Relaxed surfaces of Ca2Co2I (P63/mmc)

Miller indices refer to the conventional cell with roughly a = 4.0 Å, c = 17.6 Å. A slab's termination, or an adsorbate's site, needn't be the most stable one. Unless it was free, the lattice is the bulk crystal's, which may come from another functional.

A (0001) slab (8 Ca, 8 Co and 4 I atoms), relaxed in RPBE:
20
Lattice="4.044 0 0 0 7.0044 0 0 0 32.9343" pbc="T T F"
I 2.022 5.794 7.72
Ca 0 6.92 9.985
Ca 2.022 3.597 10.065
Co 2.022 1.174 11.937
Co 0 2.338 11.934
Co 0 4.677 12.017
Co 2.022 5.845 12.074
Ca 2.022 3.484 13.942
Ca 0 0.029 13.952
I 2.022 1.172 16.459
I 0 4.675 16.476
Ca 2.022 3.53 18.982
Ca 0 6.985 18.993
Co 2.022 1.173 20.917
Co 0 2.341 20.861
Co 0 4.675 20.998
Co 2.022 5.839 21
Ca 0 0.093 22.87
Ca 2.022 3.416 22.949
I 0 2.289 25.215

A (0001) slab with H added as an adsorbate (16 Ca, 16 Co, 1 H and 8 I atoms, net moment 0.9 μB), relaxed in RPBE with the first 22 atoms held:
41
Lattice="4.044 7.0044 0 -4.044 7.0044 0 0 0 32.9343" pbc="T T F"
I -2.022 5.794 6.47
I 2.022 5.794 6.47
Ca 0 6.92 8.735
Ca 0 13.924 8.735
Ca -2.022 3.597 8.815
Ca 2.022 3.597 8.815
Co 0 2.338 10.684
Co -2.022 8.179 10.687
Co 2.022 8.179 10.687
Co 0 9.343 10.684
Co 0 4.677 10.767
Co -2.022 5.845 10.824
Co 2.022 5.845 10.824
Co 0 11.681 10.767
Ca 0 0.029 12.702
Ca 0 7.033 12.702
Ca -2.022 10.488 12.692
Ca 2.022 10.488 12.692
I 0 4.675 15.226
I -2.022 8.177 15.209
I 2.022 8.177 15.209
I 0 11.679 15.226
Ca -2.022 3.522 17.712
Ca 2.022 3.514 17.738
Ca -0.01 6.979 17.749
Ca 0.01 13.984 17.749
Co -0.003 2.328 19.602
Co 2.022 8.168 19.634
Co 0.003 9.333 19.602
Co -0.007 4.656 19.7
Co -2.022 5.827 19.748
Co -2.022 8.165 19.674
Co 0.007 11.661 19.7
Co 2.022 5.828 19.944
Ca 0.018 0.093 21.639
H 2.022 5.818 21.585
Ca -0.018 7.097 21.639
Ca -2.022 10.405 21.708
Ca 2.022 10.416 21.665
I -0.006 2.312 23.958
I 0.006 9.316 23.958

A (0001) slab with H added as an adsorbate (16 Ca, 16 Co, 1 H and 8 I atoms, net moment 1 μB), relaxed in RPBE with the first 22 atoms held:
41
Lattice="4.044 7.0044 0 -4.044 7.0044 0 0 0 32.9343" pbc="T T F"
I -2.022 5.794 6.47
I 2.022 5.794 6.47
Ca 0 6.92 8.735
Ca 0 13.924 8.735
Ca -2.022 3.597 8.815
Ca 2.022 3.597 8.815
Co 0 2.338 10.684
Co -2.022 8.179 10.687
Co 2.022 8.179 10.687
Co 0 9.343 10.684
Co 0 4.677 10.767
Co -2.022 5.845 10.824
Co 2.022 5.845 10.824
Co 0 11.681 10.767
Ca 0 0.029 12.702
Ca 0 7.033 12.702
Ca -2.022 10.488 12.692
Ca 2.022 10.488 12.692
I 0 4.675 15.226
I -2.022 8.177 15.209
I 2.022 8.177 15.209
I 0 11.679 15.226
Ca -2.022 3.506 17.721
Ca 2.022 3.508 17.736
Ca 0.007 6.959 17.744
Ca -0.007 13.963 17.744
Co -0.007 2.32 19.581
Co 0.007 9.324 19.581
Co -2.022 5.797 19.699
Co 2.022 8.153 19.668
Co 0.003 4.645 19.752
Co 2.022 5.814 19.761
Co -2.022 8.146 19.814
Co -0.003 11.649 19.752
H -2.022 8.1 21.418
Ca -0.032 0.066 21.651
Ca 0.032 7.07 21.651
Ca -2.022 10.415 21.747
Ca 2.022 10.39 21.691
I -0.024 2.316 23.984
I 0.024 9.32 23.984

A (0001) slab with S added as an adsorbate (16 Ca, 16 Co, 8 I and 1 S atoms, net moment 0.7 μB), relaxed in RPBE with the first 22 atoms held:
41
Lattice="4.044 7.0044 0 -4.044 7.0044 0 0 0 32.9343" pbc="T T F"
I -2.022 5.794 6.47
I 2.022 5.794 6.47
Ca 0 6.92 8.735
Ca 0 13.924 8.735
Ca -2.022 3.597 8.815
Ca 2.022 3.597 8.815
Co 0 2.338 10.684
Co -2.022 8.179 10.687
Co 2.022 8.179 10.687
Co 0 9.343 10.684
Co 0 4.677 10.767
Co -2.022 5.845 10.824
Co 2.022 5.845 10.824
Co 0 11.681 10.767
Ca 0 0.029 12.702
Ca 0 7.033 12.702
Ca -2.022 10.488 12.692
Ca 2.022 10.488 12.692
I 0 4.675 15.226
I -2.022 8.177 15.209
I 2.022 8.177 15.209
I 0 11.679 15.226
Ca -2.022 3.526 17.723
Ca 2.022 3.533 17.741
Ca 0.003 6.983 17.754
Ca -0.003 13.988 17.754
Co 0.002 2.336 19.613
Co 2.022 8.175 19.621
Co -0.002 9.34 19.613
Co -0.007 4.669 19.675
Co -2.022 5.846 19.748
Co -2.022 8.176 19.656
Co 0.007 11.673 19.675
Co 2.022 5.837 20
Ca 2.022 10.41 21.726
Ca -3.941 7.175 21.756
Ca -0.103 7.175 21.756
Ca -2.022 10.305 21.84
S 2.022 5.834 22.416
I -0.025 2.345 24.027
I 0.025 9.35 24.027

A (0001) slab (8 Ca, 8 Co and 4 I atoms), relaxed in r2SCAN:
20
Lattice="3.9776 0 0 0 6.8895 0 0 0 32.6065" pbc="T T F"
I 1.989 1.184 7.689
Ca 0 0.083 9.913
Ca 1.989 3.357 9.983
Co 0 2.291 11.933
Co 0 4.59 11.851
Co 1.989 5.738 11.854
Co 1.989 1.143 12.004
Ca 1.989 3.464 13.853
Ca 0 6.863 13.868
I 0 2.291 16.304
I 1.989 5.739 16.302
Ca 1.989 3.418 18.737
Ca 0 0.019 18.754
Co 0 4.587 20.602
Co 1.989 5.735 20.674
Co 1.989 1.145 20.756
Co 0 2.293 20.753
Ca 0 6.801 22.624
Ca 1.989 3.528 22.693
I 0 4.627 24.918

A (0001) slab (4 Ca, 4 Co and 2 I atoms, net moment 0.4 μB), relaxed in r2SCAN with the first 4 atoms held:
10
Lattice="3.9776 0 0 -1.9888 3.4447 0 0 0 30.1622" pbc="T T F"
I 1.989 1.148 13.859
Ca 0 0 16.303
Co 0 2.296 18.226
Co 1.989 1.148 18.285
Ca 0 0 7.616
Co 1.989 1.148 9.465
Co 0 2.296 9.506
Ca 0 0 11.439
Ca 0 0 20.479
I 0 2.296 22.493
